Relaxed point defects in TiMoC2 (P63/mmc)

Each is one defect in a periodic cell, named by the atoms that it adds and removes. Nearby atoms may have rearranged, and its site needn't be the most stable one. Unless it was free, the lattice is the bulk crystal's, which may come from another functional.

Cu in place of one Ti atom (C72CuMo36Ti35), relaxed in r2SCAN:
144
Lattice="-8.9983 0 0 4.4991 -7.7927 0 0 0 20.8398" pbc="T T T"
C -1.498 -7.792 0.002
C 1.501 -7.792 0.002
C -5.997 -5.194 0.002
C -2.997 -5.194 0.002
C 0.002 -5.194 0.001
C -7.497 -2.597 0.001
C -4.497 -2.597 0.002
C -1.498 -2.597 0.001
C -8.997 0.001 0.002
Ti -2.998 -6.926 1.268
Ti 0.002 -6.926 1.268
Ti 3.001 -6.926 1.268
Ti -4.497 -4.328 1.268
Ti -1.498 -4.328 1.268
Ti 1.501 -4.328 1.268
Ti -5.997 -1.731 1.268
Ti -2.998 -1.731 1.268
Ti 0.002 -1.731 1.268
C -4.497 -6.06 2.542
C -1.498 -6.06 2.541
C 1.501 -6.06 2.541
C -5.997 -3.462 2.541
C -2.998 -3.462 2.541
C 0.002 -3.462 2.541
C -7.497 -0.865 2.541
C -4.497 -0.865 2.541
C -1.498 -0.865 2.541
Mo -4.497 -7.792 3.812
Mo -1.498 -7.792 3.813
Mo 1.501 -7.792 3.813
Mo -5.997 -5.194 3.812
Mo -2.998 -5.194 3.812
Mo 0.002 -5.194 3.811
Mo -7.497 -2.597 3.811
Mo -4.497 -2.596 3.813
Mo -1.498 -2.597 3.811
C -4.497 -6.06 5.21
C -1.498 -6.06 5.208
C 1.502 -6.061 5.208
C -5.996 -3.462 5.208
C -2.998 -3.462 5.208
C 0.002 -3.462 5.21
C -7.496 -0.865 5.208
C -4.497 -0.865 5.21
C -1.498 -0.865 5.208
Mo 1.501 -7.792 6.609
Mo -5.998 -5.194 6.609
Mo -2.997 -5.194 6.609
Mo 0.002 -5.196 6.605
Mo -7.495 -2.595 6.605
Mo -4.497 -2.596 6.609
Mo -1.5 -2.595 6.605
Mo -8.996 0 6.609
Mo -5.997 0.001 6.609
C -4.497 -6.06 7.882
C -1.495 -6.059 7.877
C 1.499 -6.059 7.877
C -5.999 -3.46 7.877
C -2.995 -3.46 7.877
C 0.002 -3.463 7.876
C -7.496 -0.868 7.877
C -4.497 -0.865 7.883
C -1.498 -0.868 7.877
Ti -3 -6.925 9.157
Ti 0.002 -6.923 9.161
Ti 3.003 -6.925 9.157
Ti -4.497 -4.331 9.157
Ti -1.497 -4.328 9.166
Ti 1.5 -4.328 9.166
Ti -5.999 -1.732 9.161
Ti -2.996 -1.732 9.161
Ti 0.002 -1.732 9.166
C -1.507 -7.787 10.427
C 1.51 -7.787 10.427
C -2.972 -5.179 10.383
C 0.002 -5.196 10.422
C 2.976 -5.18 10.384
C -7.495 -2.596 10.422
C -4.497 -2.607 10.427
C -1.499 -2.596 10.422
C 0.002 -0.028 10.384
Cu -4.497 -6.06 11.517
Ti -1.531 -6.058 11.69
Ti 1.534 -6.058 11.69
Ti -5.983 -3.492 11.69
Ti -3.012 -3.492 11.69
Ti 0.002 -3.462 11.693
Ti -4.498 -0.865 11.696
Ti -7.515 -0.838 11.69
Ti -1.48 -0.838 11.69
C -3.009 -6.92 12.985
C 0.001 -6.926 12.967
C 3.011 -6.92 12.985
C -4.498 -4.341 12.985
C -1.507 -4.333 12.96
C 1.51 -4.333 12.96
C -5.997 -1.731 12.966
C -2.998 -1.731 12.967
C 0.002 -1.721 12.96
Mo -4.498 -7.789 14.238
Mo -5.995 -5.196 14.238
Mo -3 -5.196 14.238
Mo 0.002 -5.195 14.231
Mo -7.496 -2.596 14.231
Mo -4.497 -2.594 14.234
Mo -1.499 -2.596 14.231
Mo -5.995 -0.001 14.234
Mo -3.001 -0.001 14.234
C -3 -6.925 15.635
C 0.002 -6.926 15.637
C 3.003 -6.925 15.635
C -4.498 -4.331 15.635
C -1.499 -4.329 15.634
C 1.503 -4.329 15.634
C -5.997 -1.731 15.637
C -2.998 -1.731 15.637
C 0.002 -1.729 15.634
Mo -4.497 -7.79 17.032
Mo -1.498 -7.792 17.03
Mo 1.501 -7.792 17.03
Mo -5.996 -5.195 17.032
Mo -2.999 -5.195 17.032
Mo 0.002 -5.194 17.028
Mo -7.497 -2.597 17.028
Mo -4.498 -2.597 17.03
Mo -1.498 -2.597 17.028
C -2.997 -6.926 18.303
C 0.002 -6.927 18.3
C 3 -6.926 18.303
C -4.497 -4.327 18.303
C -1.497 -4.328 18.3
C 1.501 -4.328 18.3
C -5.997 -1.73 18.301
C -2.999 -1.73 18.3
C 0.002 -1.732 18.3
Ti -4.497 -6.06 19.575
Ti -1.498 -6.06 19.575
Ti 1.501 -6.06 19.575
Ti -5.997 -3.463 19.575
Ti -2.998 -3.463 19.575
Ti 0.002 -3.462 19.574
Ti -7.497 -0.865 19.575
Ti -4.497 -0.865 19.575
Ti -1.498 -0.865 19.575

Cu in place of one Mo atom (C72CuMo35Ti36), relaxed in r2SCAN:
144
Lattice="-8.9983 0 0 4.4991 -7.7927 0 0 0 20.8398" pbc="T T T"
C -4.497 -7.792 0.026
C -5.996 -5.195 0.006
C -2.999 -5.195 0.006
C 0.002 -5.194 0.006
C -7.497 -2.595 0.006
C -4.497 -2.597 0.012
C -1.498 -2.595 0.006
C -5.999 0 0.006
C -2.996 0 0.006
Ti -2.995 -6.924 1.282
Ti 0.002 -6.922 1.262
Ti 2.998 -6.924 1.282
Ti -4.497 -4.322 1.254
Ti -1.495 -4.33 1.262
Ti 1.499 -4.33 1.262
Ti -5.992 -1.734 1.254
Ti -3.003 -1.734 1.254
Ti 0.002 -1.734 1.282
C -1.503 -6.063 2.541
C 1.506 -6.063 2.541
C -6.001 -3.465 2.546
C -2.994 -3.465 2.546
C 0.002 -3.457 2.541
C -4.497 -0.86 2.546
C -4.498 -6.02 2.566
C -7.463 -0.885 2.566
C -1.532 -0.885 2.566
Cu 0 0 3.669
Mo -5.992 -5.187 3.809
Mo -3.003 -5.187 3.809
Mo 0.002 -5.194 3.811
Mo -7.488 -2.596 3.809
Mo -4.498 -2.597 3.823
Mo -1.507 -2.597 3.809
Mo -5.994 -0.007 3.809
Mo -3.002 -0.007 3.809
C -1.498 -6.06 5.195
C 1.502 -6.061 5.195
C -5.987 -3.457 5.22
C -3.008 -3.457 5.22
C 0.001 -3.462 5.195
C -4.498 -0.876 5.22
C -4.498 -5.961 5.281
C -7.411 -0.915 5.281
C -1.584 -0.915 5.281
Mo -4.497 -7.792 6.489
Mo -5.999 -5.183 6.61
Mo -2.996 -5.183 6.61
Mo 0.002 -5.194 6.618
Mo -7.488 -2.604 6.61
Mo -4.497 -2.597 6.611
Mo -1.507 -2.603 6.61
Mo -5.987 -0.003 6.61
Mo -3.008 -0.003 6.61
C -4.497 -6.064 7.852
C -1.496 -6.059 7.884
C 1.5 -6.059 7.884
C -6 -3.464 7.885
C -2.995 -3.464 7.885
C 0.002 -3.465 7.884
C -7.5 -0.863 7.852
C -4.497 -0.862 7.885
C -1.494 -0.863 7.852
Ti -2.999 -6.926 9.135
Ti 3.002 -6.926 9.135
Ti 0.002 -1.73 9.135
Ti 0.002 -6.927 9.152
Ti -4.497 -4.329 9.152
Ti -1.499 -4.328 9.152
Ti 1.503 -4.328 9.152
Ti -5.997 -1.73 9.152
Ti -2.997 -1.73 9.152
C -4.497 -7.792 10.409
C -1.501 -7.792 10.418
C 1.505 -7.792 10.418
C -5.995 -5.197 10.418
C -2.999 -5.197 10.418
C 0.002 -5.194 10.422
C -7.498 -2.594 10.418
C -4.497 -2.597 10.415
C -1.496 -2.594 10.418
Ti -4.497 -6.061 11.682
Ti -1.498 -6.06 11.685
Ti 1.502 -6.06 11.685
Ti -5.998 -3.463 11.688
Ti -2.996 -3.463 11.688
Ti 0.002 -3.462 11.685
Ti -7.498 -0.864 11.682
Ti -4.497 -0.864 11.688
Ti -1.497 -0.864 11.682
C -2.998 -6.926 12.96
C 0.002 -6.926 12.961
C 3.002 -6.926 12.96
C -4.497 -4.329 12.96
C -1.498 -4.328 12.961
C 1.502 -4.328 12.961
C -5.997 -1.73 12.96
C -2.997 -1.73 12.96
C 0.002 -1.73 12.96
Mo -4.497 -7.792 14.232
Mo -5.997 -5.194 14.232
Mo -2.998 -5.194 14.232
Mo 0.002 -5.194 14.232
Mo -7.497 -2.596 14.232
Mo -4.497 -2.597 14.232
Mo -1.498 -2.596 14.232
Mo -5.997 0.001 14.232
Mo -2.997 0.001 14.232
C -2.999 -6.926 15.633
C 0.002 -6.926 15.634
C 3.002 -6.926 15.633
C -4.497 -4.328 15.633
C -1.498 -4.328 15.634
C 1.502 -4.328 15.634
C -5.996 -1.731 15.633
C -2.998 -1.731 15.633
C 0.002 -1.73 15.633
Mo -4.497 -7.792 17.035
Mo -5.996 -5.194 17.034
Mo -2.998 -5.194 17.034
Mo 0.002 -5.194 17.035
Mo -7.496 -2.596 17.034
Mo -4.497 -2.597 17.03
Mo -1.499 -2.596 17.034
Mo -5.997 0 17.034
Mo -2.998 0 17.034
C -2.998 -6.926 18.306
C 0.002 -6.927 18.304
C 3.001 -6.926 18.306
C -4.497 -4.33 18.303
C -1.499 -4.328 18.304
C 1.502 -4.328 18.304
C -5.998 -1.73 18.303
C -2.996 -1.73 18.303
C 0.002 -1.731 18.306
Ti -4.497 -6.062 19.576
Ti -1.5 -6.061 19.572
Ti 1.504 -6.061 19.572
Ti -6.002 -3.465 19.566
Ti -2.993 -3.465 19.566
Ti 0.002 -3.46 19.572
Ti -7.499 -0.864 19.576
Ti -4.497 -0.859 19.566
Ti -1.496 -0.864 19.576

Cu in place of one C atom (C71CuMo36Ti36), relaxed in r2SCAN:
144
Lattice="-8.9983 0 0 4.4991 -7.7927 0 0 0 20.8398" pbc="T T T"
Ti -3.005 -6.922 1.246
Ti 0.002 -6.929 1.25
Ti 3.008 -6.922 1.246
Ti -4.498 -4.336 1.246
Ti -1.49 -4.324 1.238
Ti 1.493 -4.324 1.238
Ti -5.995 -1.729 1.25
Ti -3 -1.729 1.25
Ti 0.002 -1.74 1.238
C -4.497 -6.06 2.541
C -1.478 -6.059 2.504
C 1.482 -6.059 2.504
C 0.002 -3.462 2.524
C -6.008 -3.446 2.504
C -2.987 -3.446 2.504
C -7.488 -0.882 2.504
C -1.507 -0.882 2.504
C -4.498 -0.865 2.552
Mo -2.916 -5.147 3.71
Mo 2.92 -5.147 3.71
Mo 0.002 -0.092 3.71
Mo -1.507 -7.787 3.806
Mo 1.511 -7.786 3.806
Mo 0.002 -5.198 3.804
Mo -7.493 -2.595 3.804
Mo -4.497 -2.607 3.806
Mo -1.501 -2.595 3.804
Cu -4.496 -6.059 5.21
C -1.492 -6.044 5.21
C 1.496 -6.044 5.211
C -6.014 -3.466 5.211
C -2.981 -3.466 5.21
C 0.002 -3.462 5.211
C -7.508 -0.877 5.211
C -4.497 -0.865 5.21
C -1.487 -0.878 5.211
Mo -1.507 -7.787 6.615
Mo 1.51 -7.787 6.615
Mo 0.002 -5.198 6.617
Mo -7.494 -2.595 6.617
Mo -4.497 -2.607 6.615
Mo -1.501 -2.595 6.617
Mo -2.916 -5.147 6.711
Mo 2.921 -5.148 6.711
Mo 0.002 -0.092 6.711
C -4.497 -6.06 7.88
C -1.478 -6.059 7.917
C 1.482 -6.059 7.917
C 0.002 -3.462 7.897
C -6.008 -3.446 7.917
C -2.987 -3.446 7.917
C -7.488 -0.882 7.917
C -4.497 -0.865 7.869
C -1.507 -0.882 7.917
Ti -3.004 -6.922 9.175
Ti 0.002 -6.929 9.171
Ti 3.008 -6.922 9.175
Ti -4.497 -4.336 9.175
Ti -1.49 -4.324 9.183
Ti 1.494 -4.324 9.183
Ti -5.994 -1.729 9.171
Ti -3 -1.729 9.171
Ti 0.002 -1.74 9.183
C -1.499 -7.791 10.436
C 1.502 -7.791 10.436
C -5.997 -5.194 10.441
C -2.997 -5.194 10.441
C 0.002 -5.196 10.438
C -7.495 -2.596 10.438
C -4.497 -2.597 10.436
C -1.499 -2.596 10.438
C -8.996 0 10.441
Ti -4.497 -6.06 11.705
Ti -1.499 -6.062 11.698
Ti 1.503 -6.062 11.698
Ti -5.995 -3.463 11.698
Ti -3 -3.463 11.698
Ti 0.002 -3.462 11.702
Ti -7.496 -0.863 11.698
Ti -4.497 -0.865 11.694
Ti -1.499 -0.863 11.698
C -2.997 -6.926 12.968
C 0.002 -6.926 12.967
C 3.001 -6.926 12.968
C -4.497 -4.328 12.968
C -1.498 -4.328 12.969
C 1.501 -4.328 12.969
C -5.997 -1.731 12.967
C -2.998 -1.731 12.967
C 0.002 -1.731 12.969
Mo -5.998 -5.194 14.235
Mo -2.998 -5.194 14.235
Mo 0.002 -5.194 14.235
Mo -7.497 -2.597 14.235
Mo -4.498 -2.596 14.235
Mo -1.498 -2.597 14.235
Mo -8.997 0.001 14.235
Mo -5.997 0.001 14.235
Mo -2.998 0.001 14.235
C -2.997 -6.926 15.63
C 0.002 -6.926 15.63
C 3 -6.926 15.63
C -4.498 -4.328 15.63
C -1.497 -4.328 15.63
C 1.501 -4.328 15.63
C -5.997 -1.731 15.63
C -2.998 -1.731 15.63
C 0.002 -1.732 15.63
Mo 1.501 -7.792 17.026
Mo -5.997 -5.194 17.026
Mo -2.997 -5.194 17.026
Mo 0.002 -5.194 17.026
Mo -7.497 -2.597 17.026
Mo -4.497 -2.596 17.026
Mo -1.498 -2.597 17.026
Mo -8.997 0.001 17.026
Mo -5.997 0.001 17.026
C -2.997 -6.926 18.293
C 0.002 -6.926 18.294
C 3 -6.926 18.293
C -4.498 -4.328 18.293
C -1.498 -4.328 18.292
C 1.501 -4.328 18.292
C -5.997 -1.731 18.294
C -2.998 -1.731 18.294
C 0.002 -1.731 18.292
Ti -4.498 -6.06 19.556
Ti -1.5 -6.062 19.563
Ti 1.503 -6.062 19.563
Ti -5.995 -3.463 19.562
Ti -3 -3.463 19.563
Ti 0.001 -3.463 19.559
Ti -7.496 -0.863 19.562
Ti -4.498 -0.865 19.567
Ti -1.499 -0.863 19.563
C -1.499 -7.791 20.825
C 1.502 -7.791 20.825
C -5.998 -5.194 20.82
C -2.997 -5.194 20.82
C 0.002 -5.196 20.823
C -7.495 -2.596 20.823
C -4.498 -2.598 20.825
C -1.5 -2.596 20.823
C -8.997 0 20.82
